Relaxed surfaces of Hf4Ti2C2N3 (C2/m)

Miller indices refer to the conventional cell with roughly a = 5.5 Å, b = 9.4 Å, c = 5.5 Å, beta = 109.6°. A slab's termination, or an adsorbate's site, needn't be the most stable one. Unless it was free, the lattice is the bulk crystal's, which may come from another functional.

A (131) slab (10 C, 20 Hf, 15 N and 10 Ti atoms), relaxed in PBEsol:
55
Lattice="7.0163 0 0 2.9259 8.5419 0 0 0 23.9535" pbc="T T F"
C 5.114 7.796 7.431
C 7.676 2.178 7.46
N 3.556 3.565 7.519
N 9.176 6.408 7.487
N 4.948 0.707 7.574
Hf 2.787 1.415 7.621
Hf 1.489 4.259 7.59
Hf 4.212 5.741 7.596
Hf 2.948 8.539 7.576
Ti 5.64 2.645 7.705
Ti 7.226 7.303 7.745
C 5.711 2.818 9.742
Hf 3.581 3.566 9.735
N 1.474 4.271 9.713
Hf 4.89 0.742 9.833
N 2.824 1.43 9.772
Ti 0.786 2.25 9.786
Hf 6.357 4.972 9.811
C 4.255 5.714 9.762
Ti 2.171 6.276 9.777
N 7.136 7.125 9.764
Hf 5.026 7.824 9.753
C 2.264 6.395 11.908
Hf 7.16 7.116 11.914
C 4.895 0.72 12.045
Ti 2.818 1.288 12.001
N 0.766 2.134 11.959
Hf 5.707 2.825 11.973
Hf 8.468 4.29 11.981
N 6.393 4.981 11.994
Ti 4.34 5.827 11.953
N 5.042 7.829 11.977
Hf 9.941 8.541 12.04
Hf 0.802 2.143 14.142
Hf 2.268 6.373 14.121
Ti 4.987 0.839 14.177
C 2.904 1.401 14.191
N 5.684 2.844 14.241
Hf 3.577 3.549 14.219
C 8.463 4.297 14.212
Ti 6.372 4.866 14.168
N 4.334 5.685 14.181
Hf 5.059 7.833 14.2
N 2.948 8.532 14.189
Ti 8.535 4.47 16.249
Ti 9.875 8.355 16.208
Hf 4.372 5.7 16.332
Hf 2.947 1.374 16.358
Hf 5.67 2.856 16.363
N 3.602 3.55 16.435
N 2.211 6.408 16.38
Hf 7.136 7.118 16.377
N 4.998 0.708 16.466
C 6.499 4.937 16.493
C 4.97 7.862 16.523

A (10-1) slab (10 C, 20 Hf, 15 N and 10 Ti atoms), relaxed in PBEsol:
55
Lattice="6.2872 0 0 0 9.3433 0 0 0 24.3506" pbc="T T F"
C 1.549 1.498 7.593
N 4.709 4.672 7.634
C 1.549 7.846 7.593
Ti 3.083 0 7.744
N 4.702 1.542 7.657
Hf 3.164 3.016 7.729
Hf 6.232 3.027 7.742
Hf 3.164 6.327 7.729
Hf 6.232 6.316 7.742
N 4.702 7.801 7.657
Ti 0.01 0 7.879
Ti 4.68 4.672 9.803
Hf 1.551 1.588 9.939
N 6.264 3.13 9.886
C 3.125 3.173 9.9
C 3.125 6.17 9.9
N 6.264 6.213 9.886
Hf 1.551 7.755 9.939
N 6.266 0 9.956
Hf 4.705 1.598 9.952
Hf 4.705 7.745 9.952
Ti 1.575 4.672 10.065
Ti 6.247 0 12.017
N 1.548 1.55 12.175
C 4.692 1.484 12.175
Hf 3.115 3.076 12.171
Hf 6.269 3.076 12.18
N 1.548 4.672 12.175
Hf 3.115 6.268 12.171
Hf 6.269 6.268 12.18
N 1.548 7.794 12.175
C 4.692 7.859 12.175
Ti 3.136 0 12.334
Ti 1.521 4.672 14.286
N 3.118 0 14.395
Hf 1.546 1.588 14.411
Hf 4.679 1.598 14.399
Hf 4.679 7.745 14.399
Hf 1.546 7.755 14.411
N 3.12 3.13 14.464
C 6.259 3.173 14.45
Ti 4.704 4.672 14.547
N 3.12 6.213 14.464
C 6.259 6.17 14.45
Ti 3.087 0 16.472
Ti 0.013 0 16.607
Hf 3.152 3.027 16.609
Hf 6.22 3.016 16.621
Hf 3.152 6.316 16.609
Hf 6.22 6.327 16.621
N 4.682 1.542 16.693
N 4.675 4.672 16.717
N 4.682 7.801 16.693
C 1.547 1.498 16.757
C 1.547 7.846 16.757
